Relaxed structures from a DFT study of an adlayer of atomic B on Ir(211)

They can include metastable forms and reference structures, such as a clean host or a free molecule. Learned potentials proposed many of the starting structures, and made any amorphous part.

A slab (B18Ir72), relaxed in rev-vdW-DF2 with the first 36 atoms held:
90
Lattice="10.5678 0 0 -2.1136 10.3543 0 0 0 25" pbc="T T F"
Ir 9.511 0.863 6
Ir 7.397 2.589 6
Ir 5.284 4.314 6
Ir 3.17 6.04 6
Ir 1.057 7.766 6
Ir -1.057 9.492 6
Ir 3.523 0 6.788
Ir 1.409 1.726 6.788
Ir -0.705 3.451 6.788
Ir 7.75 5.177 6.788
Ir 5.636 6.903 6.788
Ir 3.523 8.629 6.788
Ir 5.988 0.863 7.575
Ir 3.875 2.589 7.575
Ir 1.761 4.314 7.575
Ir -0.352 6.04 7.575
Ir 8.102 7.766 7.575
Ir 5.988 9.492 7.575
Ir 0 0 8.363
Ir 8.454 1.726 8.363
Ir 6.341 3.451 8.363
Ir 4.227 5.177 8.363
Ir 2.114 6.903 8.363
Ir 0 8.629 8.363
Ir 2.466 0.863 9.151
Ir 0.352 2.589 9.151
Ir 8.806 4.314 9.151
Ir 6.693 6.04 9.151
Ir 4.579 7.766 9.151
Ir 2.466 9.492 9.151
Ir 7.045 0 9.938
Ir 4.932 1.726 9.938
Ir 2.818 3.451 9.938
Ir 0.705 5.177 9.938
Ir -1.409 6.903 9.938
Ir 7.045 8.629 9.938
Ir 9.501 0.854 10.681
Ir 7.39 2.57 10.684
Ir 5.284 4.311 10.694
Ir 3.151 6.022 10.686
Ir 1.043 7.756 10.681
Ir -1.067 9.481 10.687
Ir 1.405 1.708 11.498
Ir -0.695 3.439 11.497
Ir 7.741 5.183 11.475
Ir 5.647 6.885 11.472
Ir 3.499 8.618 11.456
Ir 1.382 10.348 11.483
Ir 5.968 9.468 12.246
Ir 5.987 0.86 12.272
Ir 3.885 2.604 12.265
Ir 1.761 4.311 12.274
Ir -0.368 6.03 12.262
Ir 8.064 7.73 12.306
Ir 6.363 3.453 13.018
Ir 4.237 5.185 13.035
Ir 8.457 1.743 13.128
Ir 2.149 6.899 13.117
Ir 0.026 0.049 13.171
Ir 0.035 8.711 13.162
Ir 4.556 7.742 13.739
Ir 8.78 4.266 13.779
Ir 2.486 9.499 13.838
Ir 0.373 2.615 13.864
Ir 2.479 0.89 13.952
B 8.959 0.202 14.438
B 0.53 7.118 14.389
B -1.643 8.851 14.44
Ir 5.005 1.84 14.662
Ir 9.095 6.829 14.714
Ir 0.72 5.12 14.828
Ir 6.885 8.514 14.799
Ir 6.964 0.084 14.884
B 5.142 3.918 14.87
Ir 3.048 3.733 14.982
Ir 6.568 5.408 14.961
B 7.082 2.175 15.271
B 4.403 5.57 15.288
B 2.618 5.904 15.284
B 1.685 2.121 15.698
B 7.818 3.646 15.664
B 5.451 7.004 15.721
B 4.286 0.104 15.838
B 3.68 7.252 15.755
B 3.249 1.487 15.857
B 8.454 5.214 15.867
B 4.811 8.543 15.883
B 3.169 9.099 15.871
B 0.341 3.002 15.981
B 9.631 3.995 15.951

A slab (B18Ir72), relaxed in rev-vdW-DF2 with the first 36 atoms held:
90
Lattice="10.5678 0 0 -2.1136 10.3543 0 0 0 25" pbc="T T F"
Ir 9.511 0.863 6
Ir 7.397 2.589 6
Ir 5.284 4.314 6
Ir 3.17 6.04 6
Ir 1.057 7.766 6
Ir -1.057 9.492 6
Ir 3.523 0 6.788
Ir 1.409 1.726 6.788
Ir -0.705 3.451 6.788
Ir 7.75 5.177 6.788
Ir 5.636 6.903 6.788
Ir 3.523 8.629 6.788
Ir 5.988 0.863 7.575
Ir 3.875 2.589 7.575
Ir 1.761 4.314 7.575
Ir -0.352 6.04 7.575
Ir 8.102 7.766 7.575
Ir 5.988 9.492 7.575
Ir 0 0 8.363
Ir 8.454 1.726 8.363
Ir 6.341 3.451 8.363
Ir 4.227 5.177 8.363
Ir 2.114 6.903 8.363
Ir 0 8.629 8.363
Ir 2.466 0.863 9.151
Ir 0.352 2.589 9.151
Ir 8.806 4.314 9.151
Ir 6.693 6.04 9.151
Ir 4.579 7.766 9.151
Ir 2.466 9.492 9.151
Ir 7.045 0 9.938
Ir 4.932 1.726 9.938
Ir 2.818 3.451 9.938
Ir 0.705 5.177 9.938
Ir -1.409 6.903 9.938
Ir 7.045 8.629 9.938
Ir 9.505 0.86 10.663
Ir 7.391 2.588 10.693
Ir 5.27 4.314 10.704
Ir 3.18 6.032 10.705
Ir 1.036 7.756 10.706
Ir -1.065 9.482 10.674
Ir 1.41 1.735 11.453
Ir 9.85 3.435 11.499
Ir 7.733 5.164 11.513
Ir 5.633 6.893 11.475
Ir 3.52 8.618 11.454
Ir 1.398 10.353 11.458
Ir 1.754 4.325 12.242
Ir -0.376 6.023 12.249
Ir 5.999 0.863 12.259
Ir 3.876 2.59 12.277
Ir 8.045 7.721 12.278
Ir 5.943 9.425 12.266
Ir 0.039 0.08 13.058
Ir 8.424 1.754 13.148
Ir 6.337 3.441 13.143
Ir 4.291 5.283 13.083
Ir 2.047 6.874 13.123
Ir 0.003 8.624 13.19
Ir 2.561 9.456 13.743
Ir 0.335 2.566 13.844
Ir 2.445 0.873 13.852
Ir 8.812 4.268 13.892
B 8.684 8.759 14.222
B 6.811 10.35 14.202
Ir 2.863 3.502 14.61
Ir 4.875 1.721 14.719
Ir -1.388 6.801 14.692
Ir 6.751 8.275 14.661
Ir 6.97 0.019 14.823
Ir 0.733 5.156 14.833
B 2.895 5.616 14.76
B 4.928 3.889 14.892
B 0.732 7.454 14.943
B 7.042 2.115 14.989
Ir 3.965 7.345 14.972
B 0.879 9.41 15.045
Ir 6.151 5.53 15.127
B 7.227 3.701 15.339
B 2.173 8.327 15.6
B 1.014 3.268 15.713
B 8.059 5.192 15.833
B 3.031 0.74 15.939
B 1.964 1.97 15.96
B -0.921 5.092 15.959
B 2.288 10.152 15.963
B 5.79 7.165 16.207
B 5.221 8.721 16.241
B 3.622 9.158 16.228

A slab (B18Ir72), relaxed in rev-vdW-DF2 with the first 36 atoms held:
90
Lattice="10.5678 0 0 -2.1136 10.3543 0 0 0 25" pbc="T T F"
Ir 9.511 0.863 6
Ir 7.397 2.589 6
Ir 5.284 4.314 6
Ir 3.17 6.04 6
Ir 1.057 7.766 6
Ir -1.057 9.492 6
Ir 3.523 0 6.788
Ir 1.409 1.726 6.788
Ir -0.705 3.451 6.788
Ir 7.75 5.177 6.788
Ir 5.636 6.903 6.788
Ir 3.523 8.629 6.788
Ir 5.988 0.863 7.575
Ir 3.875 2.589 7.575
Ir 1.761 4.314 7.575
Ir -0.352 6.04 7.575
Ir 8.102 7.766 7.575
Ir 5.988 9.492 7.575
Ir 0 0 8.363
Ir 8.454 1.726 8.363
Ir 6.341 3.451 8.363
Ir 4.227 5.177 8.363
Ir 2.114 6.903 8.363
Ir 0 8.629 8.363
Ir 2.466 0.863 9.151
Ir 0.352 2.589 9.151
Ir 8.806 4.314 9.151
Ir 6.693 6.04 9.151
Ir 4.579 7.766 9.151
Ir 2.466 9.492 9.151
Ir 7.045 0 9.938
Ir 4.932 1.726 9.938
Ir 2.818 3.451 9.938
Ir 0.705 5.177 9.938
Ir -1.409 6.903 9.938
Ir 7.045 8.629 9.938
Ir 9.501 0.853 10.687
Ir 7.383 2.574 10.67
Ir 5.289 4.324 10.677
Ir 3.161 6.032 10.69
Ir 1.059 7.756 10.687
Ir -1.051 9.487 10.691
Ir 3.503 0.006 11.511
Ir 1.411 1.7 11.485
Ir 9.858 3.462 11.474
Ir 7.724 5.181 11.489
Ir 5.647 6.894 11.495
Ir 3.514 8.623 11.507
Ir 5.975 0.851 12.244
Ir 3.881 2.581 12.247
Ir 5.982 9.483 12.245
Ir 1.767 4.293 12.257
Ir -0.373 6.018 12.264
Ir 8.083 7.756 12.285
Ir 6.34 3.446 13.049
Ir 0.004 0.015 13.064
Ir 8.439 1.73 13.091
Ir 4.225 5.22 13.1
Ir 2.16 6.915 13.138
Ir 0.013 8.709 13.127
Ir 0.309 2.579 13.774
Ir 8.769 4.258 13.793
Ir 4.569 7.808 13.887
Ir 2.434 9.504 13.899
B 0.468 7.037 14.313
Ir 4.967 1.73 14.649
Ir 2.893 3.342 14.582
B 4.986 3.908 14.726
Ir 9.035 6.846 14.68
Ir 7.116 0.135 14.767
B 9.207 0.658 14.789
Ir 0.797 5.044 14.794
Ir 7.096 8.706 14.803
Ir 6.369 5.496 14.948
B -1.199 8.93 14.856
Ir 2.004 0.552 15.016
B 7.033 2.316 15.048
B 2.827 5.451 15.077
B 4.324 6.108 15.247
B 8.463 10.223 15.467
B 7.599 3.795 15.61
B 0.081 1.538 15.678
B 3.78 0.065 15.776
B 1.526 2.474 15.823
B 5.607 7.246 15.779
B 3.257 10.237 15.802
B 8.18 5.373 15.917
B 5.195 8.801 15.867
B 0.056 3.248 16.033
B 9.39 4.274 15.973

A slab (B22Ir72), relaxed in rev-vdW-DF2 with the first 36 atoms held:
94
Lattice="10.5678 0 0 -2.1136 10.3543 0 0 0 25" pbc="T T F"
Ir 9.511 0.863 6
Ir 7.397 2.589 6
Ir 5.284 4.314 6
Ir 3.17 6.04 6
Ir 1.057 7.766 6
Ir -1.057 9.492 6
Ir 3.523 0 6.788
Ir 1.409 1.726 6.788
Ir -0.705 3.451 6.788
Ir 7.75 5.177 6.788
Ir 5.636 6.903 6.788
Ir 3.523 8.629 6.788
Ir 5.988 0.863 7.575
Ir 3.875 2.589 7.575
Ir 1.761 4.314 7.575
Ir -0.352 6.04 7.575
Ir 8.102 7.766 7.575
Ir 5.988 9.492 7.575
Ir 0 0 8.363
Ir 8.454 1.726 8.363
Ir 6.341 3.451 8.363
Ir 4.227 5.177 8.363
Ir 2.114 6.903 8.363
Ir 0 8.629 8.363
Ir 2.466 0.863 9.151
Ir 0.352 2.589 9.151
Ir 8.806 4.314 9.151
Ir 6.693 6.04 9.151
Ir 4.579 7.766 9.151
Ir 2.466 9.492 9.151
Ir 7.045 0 9.938
Ir 4.932 1.726 9.938
Ir 2.818 3.451 9.938
Ir 0.705 5.177 9.938
Ir -1.409 6.903 9.938
Ir 7.045 8.629 9.938
Ir 1.061 7.768 10.645
Ir 9.516 0.846 10.71
Ir 7.401 2.587 10.673
Ir 5.267 4.292 10.696
Ir 3.17 6.035 10.655
Ir -1.073 9.509 10.66
Ir 1.409 1.737 11.502
Ir -0.695 3.462 11.496
Ir 7.752 5.184 11.495
Ir 5.623 6.885 11.51
Ir 3.545 8.624 11.493
Ir 1.381 10.344 11.459
Ir -0.325 6.032 12.247
Ir 5.975 0.801 12.27
Ir 3.836 2.541 12.348
Ir 1.787 4.314 12.27
Ir 8.059 7.763 12.319
Ir 5.977 9.466 12.271
Ir -0.051 8.66 12.947
Ir 8.479 1.708 13.043
Ir 2.118 6.969 13.02
Ir 6.343 3.488 13.09
Ir 4.186 5.136 13.077
Ir 0.04 0.063 13.256
B 4.815 1.383 13.908
Ir 8.84 4.311 13.88
Ir 0.445 2.644 13.956
B 6.683 1.505 14.099
Ir 6.698 6.013 14.143
Ir 4.453 7.813 14.13
Ir 2.333 9.542 14.076
B 0.859 7.645 14.614
B 3.073 6.185 14.739
Ir -1.217 6.922 14.677
Ir 7.153 8.597 14.739
B 5.358 4.478 14.821
Ir 0.956 5.32 14.785
B -1.288 9.031 14.826
B 0.429 9.622 14.848
Ir 2.96 1.52 14.869
B 4.066 9.694 15.143
B 1.204 0.3 15.171
B 10.118 0.955 15.228
B 9.134 2.413 15.215
B 7.109 4.196 15.288
Ir 7.86 0.615 15.566
Ir 5.595 2.559 15.66
B 1.372 3.535 15.665
Ir 3.431 4.312 15.678
B -0.874 5.168 15.812
B 4.587 6.119 15.752
B 5.837 7.167 15.792
B 5.439 8.858 15.816
B 0.988 1.815 15.932
B 8.659 3.919 16.086
B 7.623 2.67 16.256
B 3.881 2.316 16.745
B 2.292 2.621 16.731

A slab (B22Ir72), relaxed in rev-vdW-DF2 with the first 36 atoms held:
94
Lattice="10.5678 0 0 -2.1136 10.3543 0 0 0 25" pbc="T T F"
Ir 9.511 0.863 6
Ir 7.397 2.589 6
Ir 5.284 4.314 6
Ir 3.17 6.04 6
Ir 1.057 7.766 6
Ir -1.057 9.492 6
Ir 3.523 0 6.788
Ir 1.409 1.726 6.788
Ir -0.705 3.451 6.788
Ir 7.75 5.177 6.788
Ir 5.636 6.903 6.788
Ir 3.523 8.629 6.788
Ir 5.988 0.863 7.575
Ir 3.875 2.589 7.575
Ir 1.761 4.314 7.575
Ir -0.352 6.04 7.575
Ir 8.102 7.766 7.575
Ir 5.988 9.492 7.575
Ir 0 0 8.363
Ir 8.454 1.726 8.363
Ir 6.341 3.451 8.363
Ir 4.227 5.177 8.363
Ir 2.114 6.903 8.363
Ir 0 8.629 8.363
Ir 2.466 0.863 9.151
Ir 0.352 2.589 9.151
Ir 8.806 4.314 9.151
Ir 6.693 6.04 9.151
Ir 4.579 7.766 9.151
Ir 2.466 9.492 9.151
Ir 7.045 0 9.938
Ir 4.932 1.726 9.938
Ir 2.818 3.451 9.938
Ir 0.705 5.177 9.938
Ir -1.409 6.903 9.938
Ir 7.045 8.629 9.938
Ir 9.514 0.851 10.699
Ir 7.399 2.589 10.674
Ir 5.267 4.294 10.699
Ir 3.171 6.042 10.664
Ir 1.05 7.763 10.651
Ir -1.079 9.482 10.664
Ir 1.411 1.729 11.526
Ir -0.693 3.45 11.492
Ir 7.755 5.187 11.502
Ir 5.623 6.896 11.511
Ir 3.524 8.642 11.503
Ir 1.384 10.35 11.47
Ir -0.336 6.02 12.248
Ir 5.997 0.827 12.268
Ir 3.866 2.576 12.324
Ir 1.778 4.317 12.272
Ir 8.072 7.769 12.324
Ir 5.986 9.465 12.27
Ir 8.503 1.698 13.041
Ir 2.133 6.948 13.03
Ir 0.016 8.674 13.032
Ir 6.351 3.495 13.103
Ir 4.187 5.131 13.087
B 2.217 0.462 13.199
Ir 0.083 0.062 13.307
Ir 8.832 4.307 13.89
Ir 2.418 9.62 13.923
B 4.858 1.424 13.951
Ir 0.431 2.665 14.011
B 6.718 1.525 14.107
Ir 4.437 7.813 14.126
Ir 6.687 6.025 14.154
B 0.747 7.443 14.515
Ir -1.269 6.949 14.707
Ir 7.157 8.615 14.729
Ir 2.961 1.642 14.772
B 5.357 4.489 14.832
Ir 0.941 5.282 14.796
B 3.07 6.189 14.755
B -1.312 9.012 15.099
B 4.066 9.723 15.1
B 10.146 0.988 15.223
B 9.124 2.439 15.217
B 1.281 0.207 15.298
B 7.105 4.217 15.312
Ir 7.879 0.632 15.574
Ir 5.594 2.572 15.683
B 1.401 3.501 15.71
Ir 3.443 4.333 15.717
B -0.886 5.182 15.821
B 4.569 6.151 15.778
B 5.82 7.192 15.793
B 5.431 8.882 15.79
B 1.058 1.763 15.939
B 8.65 3.943 16.108
B 7.628 2.69 16.268
B 3.935 2.4 16.842
B 2.337 2.6 16.768

A slab (B22Ir72), relaxed in rev-vdW-DF2 with the first 36 atoms held:
94
Lattice="10.5678 0 0 -2.1136 10.3543 0 0 0 25" pbc="T T F"
Ir 9.511 0.863 6
Ir 7.397 2.589 6
Ir 5.284 4.314 6
Ir 3.17 6.04 6
Ir 1.057 7.766 6
Ir -1.057 9.492 6
Ir 3.523 0 6.788
Ir 1.409 1.726 6.788
Ir -0.705 3.451 6.788
Ir 7.75 5.177 6.788
Ir 5.636 6.903 6.788
Ir 3.523 8.629 6.788
Ir 5.988 0.863 7.575
Ir 3.875 2.589 7.575
Ir 1.761 4.314 7.575
Ir -0.352 6.04 7.575
Ir 8.102 7.766 7.575
Ir 5.988 9.492 7.575
Ir 0 0 8.363
Ir 8.454 1.726 8.363
Ir 6.341 3.451 8.363
Ir 4.227 5.177 8.363
Ir 2.114 6.903 8.363
Ir 0 8.629 8.363
Ir 2.466 0.863 9.151
Ir 0.352 2.589 9.151
Ir 8.806 4.314 9.151
Ir 6.693 6.04 9.151
Ir 4.579 7.766 9.151
Ir 2.466 9.492 9.151
Ir 7.045 0 9.938
Ir 4.932 1.726 9.938
Ir 2.818 3.451 9.938
Ir 0.705 5.177 9.938
Ir -1.409 6.903 9.938
Ir 7.045 8.629 9.938
Ir 9.511 0.844 10.709
Ir 7.398 2.583 10.673
Ir 5.263 4.297 10.704
Ir 3.17 6.032 10.659
Ir 1.058 7.767 10.653
Ir -1.069 9.506 10.663
Ir 1.418 1.743 11.479
Ir -0.693 3.475 11.491
Ir 7.755 5.188 11.497
Ir 5.63 6.877 11.511
Ir 3.523 8.598 11.48
Ir 1.384 10.341 11.468
Ir 1.79 4.314 12.271
Ir -0.339 6.029 12.262
Ir 8.068 7.809 12.259
Ir 5.955 9.465 12.318
Ir 5.979 0.769 12.357
Ir 3.831 2.544 12.352
Ir 8.514 1.75 13.027
Ir 2.12 6.94 13.017
Ir -0.064 8.624 12.994
Ir 6.344 3.485 13.089
Ir 4.199 5.172 13.106
Ir 0.118 0.144 13.228
B 4.771 1.425 13.924
Ir 8.832 4.332 13.879
Ir 0.449 2.709 13.993
Ir 2.286 9.499 14.013
B 6.705 1.584 14.137
Ir 6.669 5.994 14.104
B 4.593 9.83 14.088
Ir 4.423 7.712 14.265
B 0.9 7.658 14.64
Ir 7.137 8.701 14.63
Ir 2.906 1.493 14.845
B 5.303 4.496 14.801
Ir 0.877 5.388 14.823
B 3.046 6.154 14.794
Ir -1.336 6.97 14.818
B -1.276 9.076 14.78
B 0.424 9.664 14.871
B 1.166 0.31 15.199
B 10.089 0.99 15.186
B 9.145 2.504 15.225
B 7.045 4.2 15.303
Ir 7.953 0.631 15.497
Ir 3.27 4.208 15.504
Ir 5.538 2.587 15.643
B 5.226 9.017 15.68
B 1.247 3.61 15.76
B 0.931 1.829 15.938
B -0.944 5.184 15.867
B 7.471 6.927 15.898
B 5.908 7.398 15.852
B 8.593 3.94 16.095
B 7.585 2.658 16.229
B 3.815 2.387 16.729
B 2.221 2.601 16.73

A slab (B22Ir72), relaxed in rev-vdW-DF2 with the first 36 atoms held:
94
Lattice="10.5678 0 0 -2.1136 10.3543 0 0 0 25" pbc="T T F"
Ir 9.511 0.863 6
Ir 7.397 2.589 6
Ir 5.284 4.314 6
Ir 3.17 6.04 6
Ir 1.057 7.766 6
Ir -1.057 9.492 6
Ir 3.523 0 6.788
Ir 1.409 1.726 6.788
Ir -0.705 3.451 6.788
Ir 7.75 5.177 6.788
Ir 5.636 6.903 6.788
Ir 3.523 8.629 6.788
Ir 5.988 0.863 7.575
Ir 3.875 2.589 7.575
Ir 1.761 4.314 7.575
Ir -0.352 6.04 7.575
Ir 8.102 7.766 7.575
Ir 5.988 9.492 7.575
Ir 0 0 8.363
Ir 8.454 1.726 8.363
Ir 6.341 3.451 8.363
Ir 4.227 5.177 8.363
Ir 2.114 6.903 8.363
Ir 0 8.629 8.363
Ir 2.466 0.863 9.151
Ir 0.352 2.589 9.151
Ir 8.806 4.314 9.151
Ir 6.693 6.04 9.151
Ir 4.579 7.766 9.151
Ir 2.466 9.492 9.151
Ir 7.045 0 9.938
Ir 4.932 1.726 9.938
Ir 2.818 3.451 9.938
Ir 0.705 5.177 9.938
Ir -1.409 6.903 9.938
Ir 7.045 8.629 9.938
Ir 1.057 7.761 10.642
Ir 9.487 0.856 10.694
Ir 7.401 2.565 10.68
Ir 5.282 4.304 10.706
Ir 3.173 6.029 10.656
Ir -1.068 9.502 10.662
Ir 1.415 1.722 11.498
Ir -0.677 3.454 11.533
Ir 7.748 5.162 11.515
Ir 5.642 6.88 11.518
Ir 3.545 8.611 11.451
Ir 1.389 10.345 11.453
Ir 3.836 2.573 12.308
Ir 1.794 4.316 12.264
Ir -0.352 6.029 12.273
Ir 8.083 7.743 12.274
Ir 6.001 9.47 12.324
Ir 5.968 0.749 12.382
Ir 2.154 6.966 12.965
Ir -0.02 8.662 12.968
Ir 8.543 1.729 13.077
Ir 6.36 3.464 13.104
Ir 4.213 5.177 13.121
Ir 8.437 10.332 13.085
B 4.821 1.649 13.908
Ir 0.467 2.539 13.89
Ir 8.884 4.291 13.923
Ir 4.443 7.806 14.097
Ir 2.251 9.448 14.117
B 6.708 1.587 14.158
Ir 6.726 5.974 14.262
B 4.316 9.996 14.321
B 5.923 9.326 14.465
B 1.005 7.642 14.62
Ir 0.884 5.397 14.709
B -1.081 9.232 14.684
B 0.373 10.062 14.738
Ir 2.981 1.651 14.817
B 5.319 4.524 14.831
B 3.144 6.24 14.785
Ir -1.272 7.072 14.762
B 0.875 0.592 15.095
B 6.07 7.707 15.31
B 7.169 4.218 15.385
B 1.288 3.58 15.55
Ir 3.27 4.326 15.575
Ir 7.651 9.197 15.582
Ir 7.875 0.825 15.669
Ir 5.538 2.659 15.716
B -0.884 5.253 15.796
B 7.58 7.103 15.799
B 9.979 0.821 16.25
B 0.542 2.079 16.155
B 8.744 3.986 16.213
B 9.286 2.379 16.28
B 7.558 2.84 16.386
B 3.771 2.485 16.743
B 2.149 2.616 16.67

A slab (B24Ir72), relaxed in rev-vdW-DF2 with the first 36 atoms held:
96
Lattice="10.5678 0 0 -2.1136 10.3543 0 0 0 25" pbc="T T F"
Ir 9.511 0.863 6
Ir 7.397 2.589 6
Ir 5.284 4.314 6
Ir 3.17 6.04 6
Ir 1.057 7.766 6
Ir -1.057 9.492 6
Ir 3.523 0 6.788
Ir 1.409 1.726 6.788
Ir -0.705 3.451 6.788
Ir 7.75 5.177 6.788
Ir 5.636 6.903 6.788
Ir 3.523 8.629 6.788
Ir 5.988 0.863 7.575
Ir 3.875 2.589 7.575
Ir 1.761 4.314 7.575
Ir -0.352 6.04 7.575
Ir 8.102 7.766 7.575
Ir 5.988 9.492 7.575
Ir 0 0 8.363
Ir 8.454 1.726 8.363
Ir 6.341 3.451 8.363
Ir 4.227 5.177 8.363
Ir 2.114 6.903 8.363
Ir 0 8.629 8.363
Ir 2.466 0.863 9.151
Ir 0.352 2.589 9.151
Ir 8.806 4.314 9.151
Ir 6.693 6.04 9.151
Ir 4.579 7.766 9.151
Ir 2.466 9.492 9.151
Ir 7.045 0 9.938
Ir 4.932 1.726 9.938
Ir 2.818 3.451 9.938
Ir 0.705 5.177 9.938
Ir -1.409 6.903 9.938
Ir 7.045 8.629 9.938
Ir 9.516 0.872 10.677
Ir 7.389 2.58 10.685
Ir 5.291 4.321 10.691
Ir 3.165 6.035 10.684
Ir 1.05 7.77 10.674
Ir -1.058 9.482 10.697
Ir 1.4 1.724 11.495
Ir -0.695 3.429 11.497
Ir 7.732 5.177 11.499
Ir 5.644 6.895 11.483
Ir 3.506 8.618 11.488
Ir 1.406 10.352 11.498
Ir -0.395 5.983 12.249
Ir 5.995 0.855 12.258
Ir 3.891 2.596 12.268
Ir 1.76 4.275 12.254
Ir 8.059 7.75 12.253
Ir 5.994 9.491 12.254
Ir 10.558 0.007 13.062
Ir 8.461 1.716 13.083
Ir 6.367 3.454 13.087
Ir 4.252 5.213 13.059
Ir 2.15 6.88 13.098
Ir -0.049 8.668 13.159
Ir 8.854 4.219 13.819
Ir 4.62 7.79 13.803
Ir 2.422 9.441 13.847
Ir 2.408 1 13.89
B 0.33 6.862 14.139
Ir 4.983 1.745 14.727
Ir 0.742 4.92 14.692
Ir 8.875 6.748 14.656
Ir 7.092 0.075 14.758
Ir 3.021 3.597 14.849
B 2.756 5.809 14.83
B 9.127 0.568 14.873
B 7.144 2.27 14.919
B 5.119 3.812 14.91
Ir 7.101 8.764 14.877
Ir 6.357 5.469 14.998
Ir 0.089 1.997 15.111
B -1.305 8.714 15.078
B 0.075 9.682 15.175
B -1.839 10.296 15.255
B 4.295 5.399 15.373
B 8.947 3.019 15.72
B 7.586 3.887 15.655
B 3.791 7.085 15.799
B 5.57 7.401 15.767
B 3.014 10.09 15.818
B 2.275 1.876 15.928
B 4.35 8.715 15.876
B 3.41 0.661 15.994
B 2.699 8.348 16.103
B 1.458 9.327 16.096
B 1.452 3.382 16.274
B 7.222 7.145 16.264
B -0.067 3.814 16.482
B 9.022 4.554 16.471
B 8.092 5.87 16.569

A slab (B24Ir72), relaxed in rev-vdW-DF2 with the first 36 atoms held:
96
Lattice="10.5678 0 0 -2.1136 10.3543 0 0 0 25" pbc="T T F"
Ir 9.511 0.863 6
Ir 7.397 2.589 6
Ir 5.284 4.314 6
Ir 3.17 6.04 6
Ir 1.057 7.766 6
Ir -1.057 9.492 6
Ir 3.523 0 6.788
Ir 1.409 1.726 6.788
Ir -0.705 3.451 6.788
Ir 7.75 5.177 6.788
Ir 5.636 6.903 6.788
Ir 3.523 8.629 6.788
Ir 5.988 0.863 7.575
Ir 3.875 2.589 7.575
Ir 1.761 4.314 7.575
Ir -0.352 6.04 7.575
Ir 8.102 7.766 7.575
Ir 5.988 9.492 7.575
Ir 0 0 8.363
Ir 8.454 1.726 8.363
Ir 6.341 3.451 8.363
Ir 4.227 5.177 8.363
Ir 2.114 6.903 8.363
Ir 0 8.629 8.363
Ir 2.466 0.863 9.151
Ir 0.352 2.589 9.151
Ir 8.806 4.314 9.151
Ir 6.693 6.04 9.151
Ir 4.579 7.766 9.151
Ir 2.466 9.492 9.151
Ir 7.045 0 9.938
Ir 4.932 1.726 9.938
Ir 2.818 3.451 9.938
Ir 0.705 5.177 9.938
Ir -1.409 6.903 9.938
Ir 7.045 8.629 9.938
Ir 9.51 0.87 10.687
Ir 7.384 2.569 10.719
Ir 5.277 4.316 10.685
Ir 3.162 6.036 10.678
Ir 1.052 7.769 10.676
Ir -1.077 9.469 10.699
Ir 7.724 5.188 11.443
Ir 3.512 -0.001 11.462
Ir 1.403 1.73 11.48
Ir -0.697 3.424 11.456
Ir 5.601 6.911 11.516
Ir 3.514 8.603 11.509
Ir -0.325 6.049 12.244
Ir 5.986 0.836 12.27
Ir 3.866 2.598 12.26
Ir 1.727 4.286 12.268
Ir 8.087 7.75 12.281
Ir 5.985 9.501 12.276
Ir 0.019 0.018 13.023
Ir 4.226 5.244 13.13
Ir 2.092 6.907 13.105
Ir -0.043 8.594 13.106
Ir 8.49 1.771 13.195
Ir 6.391 3.429 13.203
Ir 8.858 4.37 13.697
Ir 2.435 0.856 13.757
Ir 2.4 9.477 13.798
Ir 6.717 6.046 13.893
Ir 4.525 7.737 14.008
B 4.705 3.64 14.334
Ir 2.771 3.36 14.733
B 2.776 5.547 14.698
Ir 7.082 0.026 14.775
B 9.125 0.405 14.758
Ir 4.958 1.607 14.844
Ir 0.645 4.871 14.751
Ir -1.372 6.819 14.823
Ir 7.169 8.616 14.766
B 7.115 2.251 15.007
Ir 0.043 1.882 15.107
B 7.329 4.109 15.158
B 0.532 7.821 15.246
B 1.682 6.654 15.344
B -0.777 8.871 15.27
B -2.011 10.093 15.282
B 8.741 2.967 15.364
B 0.926 9.488 15.535
B 1.704 0.271 15.684
B 8.92 4.852 15.89
B 7.443 5.756 15.937
B 3.243 6.925 15.867
B 2.611 9.976 15.909
B 6.336 7 16.032
B 5.51 8.608 15.95
B 3.334 0.746 16.086
B 3.807 8.78 16.053
B 2.102 1.964 16.219
B 1.174 3.373 16.311
B -0.445 3.716 16.291
B 4.67 7.26 16.403
